Relaxed structures from a DFT study of a free-standing (011) film of 8 cation layers cut from monoclinic (P21/c) HfO2; with 4 H2O taken up on each face per 37 Å² cell

They can include metastable forms, forms that only their symmetry keeps from distorting, and reference structures, such as a clean host or a free molecule. Many lattices were held, and may come from another functional. Learned potentials proposed many of the starting structures, and made any amorphous part.

A film (16 H, 16 Hf and 40 O atoms), relaxed in r2SCAN+rVV10:
72
Lattice="5.0868 0 0 0.8486 7.3276 0 0 0 34.8" pbc="T T F"
H 4.503 0.212 6.999
O 5.513 7.312 7.916
H 0.41 0.521 8.231
H 3.021 3.793 8.276
H 2.354 0.734 8.415
H 0.866 5.675 8.439
O 0.873 4.759 8.793
O 1.598 1.137 8.854
H 4.979 4.523 8.861
O 3.477 4.067 9.078
H 4.709 7.276 9.544
H 4.933 2.913 9.876
O 3.498 0.078 10.432
O 0.523 2.857 10.575
Hf 2.158 4.41 10.657
O 1.623 6.387 10.861
Hf 1.695 0.966 10.952
O 2.839 2.597 11.512
O 3.876 4.909 11.627
Hf 5.089 6.458 12.192
O 0.173 1.104 12.479
Hf 4.557 3.104 12.553
O 1.063 4.542 12.619
O 2.539 0.169 12.756
O 3.42 3.66 14.105
O 5.695 6.498 14.232
Hf 1.327 0.657 14.324
O 0.649 2.686 14.425
Hf 1.706 4.62 14.662
O 2.909 6.184 15.193
O 3.019 1.221 15.326
Hf 4.189 2.776 15.905
O 5.242 4.716 16.145
Hf 4.611 6.745 16.185
O 0.243 0.885 16.292
O 2.468 3.75 16.465
O 3.447 7.274 17.757
O 4.824 2.81 17.928
Hf 1.303 4.278 18.038
O 5.76 6.308 18.084
Hf 0.877 0.921 18.317
O 2.051 2.476 18.889
O 3.003 4.841 19.036
Hf 4.207 6.403 19.562
O 4.42 1.015 19.797
Hf 3.736 3.035 19.901
O 5.308 4.511 19.994
O 1.652 0.051 20.122
O 2.536 3.508 21.471
O 4.85 6.485 21.589
Hf 0.504 0.578 21.672
O 4.9 2.572 21.767
Hf 0.834 4.549 22.024
O 2.037 6.098 22.566
O 2.2 1.097 22.758
Hf 3.394 2.708 23.281
O 4.296 4.636 23.3
Hf 3.731 6.578 23.568
O 4.501 0.777 23.67
O 1.617 3.656 23.851
H 0.117 0.679 24.345
H 1.016 3.459 24.579
O 2.402 6.927 25.127
O 3.96 2.779 25.292
H 0.872 6.204 25.322
O 4.974 6.106 25.462
H 3.885 3.673 25.647
H 2.735 7.285 25.96
H 4.775 6.81 26.128
H 3.639 1.682 26.347
O 3.409 0.89 26.948
H 3.807 1.072 27.801

A film (16 H, 16 Hf and 40 O atoms), relaxed in r2SCAN+rVV10:
72
Lattice="5.0868 0 0 0.8486 7.3276 0 0 0 34.2" pbc="T T F"
H 4.517 0.206 6.988
O 5.526 7.305 7.905
H 0.423 0.515 8.221
H 3.037 3.789 8.269
H 2.367 0.729 8.407
H 0.882 5.668 8.43
O 1.611 1.132 8.845
O 0.888 4.754 8.786
H 4.994 4.518 8.854
O 3.492 4.064 9.071
H 4.723 7.269 9.536
H 4.948 2.909 9.869
O 3.513 0.073 10.424
O 0.538 2.852 10.567
Hf 2.173 4.405 10.65
Hf 1.709 0.961 10.944
O 1.638 6.382 10.854
O 2.855 2.592 11.504
O 3.891 4.904 11.62
Hf 5.104 6.453 12.184
O 0.188 1.098 12.471
Hf 4.572 3.098 12.545
O 1.078 4.537 12.611
O 2.554 0.164 12.748
O 3.434 3.655 14.097
O 5.709 6.493 14.225
Hf 1.342 0.652 14.316
O 0.663 2.68 14.417
Hf 1.72 4.613 14.655
O 2.923 6.178 15.187
O 3.035 1.216 15.317
Hf 4.203 2.772 15.898
O 5.255 4.71 16.137
Hf 4.626 6.74 16.176
O 0.258 0.882 16.284
O 2.479 3.741 16.458
O 3.463 7.273 17.75
O 4.835 2.804 17.923
Hf 1.315 4.274 18.031
O 5.773 6.304 18.07
Hf 0.89 0.915 18.309
O 2.058 2.471 18.89
O 3.019 4.836 19.019
Hf 4.221 6.401 19.552
O 4.43 1.006 19.791
Hf 3.751 3.035 19.891
O 5.32 4.522 19.983
O 1.658 0.03 20.11
O 2.54 3.524 21.459
O 4.864 6.478 21.596
Hf 0.522 0.589 21.662
O 4.905 2.588 21.735
Hf 0.838 4.561 22.023
O 2.051 6.11 22.589
O 2.24 1.095 22.702
Hf 3.384 2.726 23.263
O 4.304 4.632 23.354
O 4.556 0.835 23.64
Hf 3.769 6.61 23.557
O 1.58 3.613 23.783
H 0.146 0.778 24.338
H 1.215 3.742 24.67
O 2.45 6.957 25.136
O 3.478 2.553 25.362
O 5.055 6.26 25.421
H 0.948 6.497 25.353
H 2.722 2.958 25.799
H 5.061 5.345 25.776
H 2.905 7.233 25.937
H 4.664 3.171 25.983
O 5.497 3.709 26.297
H 0.577 3.476 27.212

A film (16 H, 16 Hf and 40 O atoms), relaxed in r2SCAN+rVV10:
72
Lattice="5.0868 0 0 0.8486 7.3276 0 0 0 35.4" pbc="T T F"
H 1.299 2.616 7.008
O 1.67 2.804 7.872
H 1.434 2.011 8.468
H 1.148 4.217 8.681
H 3.19 3.736 8.851
H 1.179 0.019 9.164
O 0.949 4.921 9.348
O 1.107 0.913 9.518
H 5.051 4.822 9.487
O 3.523 4.1 9.682
H 4.062 0.241 10.231
H 4.96 3.019 10.463
O 3.459 0.039 10.956
O 0.576 2.92 11.137
Hf 2.194 4.446 11.239
Hf 1.682 0.988 11.527
O 1.63 6.387 11.51
O 2.878 2.599 12.046
O 3.887 4.926 12.243
Hf 5.091 6.474 12.784
O 0.177 1.125 13.041
Hf 4.572 3.118 13.135
O 1.074 4.538 13.219
O 2.541 0.191 13.337
O 3.422 3.64 14.685
O 5.704 6.512 14.814
Hf 1.34 0.66 14.907
O 0.656 2.68 15.013
Hf 1.718 4.621 15.245
O 2.924 6.182 15.766
O 3.022 1.219 15.926
Hf 4.199 2.773 16.491
O 5.253 4.715 16.724
Hf 4.62 6.743 16.773
O 0.251 0.881 16.881
O 2.482 3.756 17.051
O 3.452 7.261 18.344
O 4.835 2.809 18.514
Hf 1.315 4.274 18.623
O 5.768 6.302 18.671
Hf 0.887 0.917 18.904
O 2.064 2.471 19.47
O 3.01 4.835 19.631
Hf 4.217 6.397 20.15
O 4.43 1.009 20.383
Hf 3.746 3.029 20.488
O 5.318 4.505 20.582
O 1.665 0.051 20.71
O 2.545 3.497 22.059
O 4.861 6.479 22.176
Hf 0.515 0.572 22.26
O 4.91 2.565 22.354
Hf 0.845 4.543 22.611
O 2.049 6.091 23.151
O 2.209 1.09 23.351
Hf 3.404 2.701 23.868
O 4.307 4.629 23.886
Hf 3.741 6.571 24.156
O 4.511 0.77 24.258
O 1.628 3.651 24.438
H 0.127 0.671 24.933
H 1.029 3.456 25.168
O 2.411 6.913 25.714
O 3.969 2.775 25.88
H 0.884 6.197 25.91
O 4.986 6.097 26.048
H 3.896 3.669 26.233
H 2.744 7.278 26.545
H 4.785 6.799 26.716
H 3.643 1.677 26.929
O 3.408 0.884 27.525
H 3.77 1.077 28.392
